Relaxed structures from a DFT study of these cases:
- bulk wurtzite Al0.67Sc0.33N; ordered alloy with zigzag chains of the rarer cation, stress-free
- bulk fcc Pt; stress-free
- a shorted capacitor of wurtzite Al0.67Sc0.33N (0001) between Pt(111) electrodes; 6 cation planes thick, ordered alloy with zigzag chains of the rarer cation, fcc Pt strained to fit the film, abrupt single-domain model

They can include metastable forms, forms that only their symmetry keeps from distorting, and reference structures, such as a clean host or a free molecule. Many lattices were held, and may come from another functional. Learned potentials proposed many of the starting structures, and made any amorphous part.

A periodic stack of film and electrode (12 Al, 18 N, 20 Pt and 6 Sc atoms), relaxed in r2SCAN+rVV10 with its third lattice vector free:
56
Lattice="5.6364 0 0 -2.8182 4.9051 0 0.2965 1.6391 26.5233" pbc="T T T"
N 2.926 1.789 1.87
N 0.109 3.144 1.871
N 2.704 4.919 1.971
Al 4.716 1.68 2.447
Al 1.899 3.254 2.447
Sc -0.864 4.919 2.389
N 4.645 1.785 4.331
N 1.827 3.15 4.331
N -0.774 4.92 4.544
Al 2.864 1.703 4.937
Al 0.047 3.232 4.938
Sc 2.776 4.92 4.89
N 2.947 1.804 6.817
N 0.129 3.13 6.817
N 2.705 4.92 7.037
Sc -0.828 4.92 7.327
Al 4.718 1.702 7.44
Al 1.899 3.232 7.44
N 4.642 1.802 9.318
N 1.824 3.131 9.318
N -0.749 4.918 9.468
Sc 2.801 4.919 9.805
Al 2.862 1.684 9.921
Al 0.044 3.247 9.922
N 2.93 1.783 11.804
N 0.113 3.145 11.806
N 2.694 4.917 11.951
Al 4.717 1.68 12.413
Al 1.901 3.248 12.413
Sc -0.853 4.916 12.437
Pt 1.683 2.49 14.823
Pt 4.494 2.46 14.817
Pt 3.085 4.933 14.823
Pt 0.287 4.928 14.885
Pt 0.264 1.643 17.123
Pt 3.083 1.651 17.139
Pt -1.143 4.105 17.123
Pt 1.69 4.094 17.15
Pt 0.278 3.297 19.354
Pt 3.114 3.288 19.359
Pt 1.699 5.728 19.373
Pt -1.115 5.757 19.377
Pt 1.725 2.54 21.591
Pt 4.47 2.458 21.559
Pt 0.304 4.94 21.635
Pt 3.17 4.881 21.567
Pt 0.276 1.645 23.603
Pt -1.033 3.971 23.91
Pt 1.786 4.223 23.913
Pt 2.932 1.628 23.999
N -0.743 3.503 25.928
N 2.076 4.707 25.928
N 2.433 1.653 26.101
Sc 0.278 1.653 26.271
Al 3.151 3.321 26.514
Al 0.332 4.889 26.516
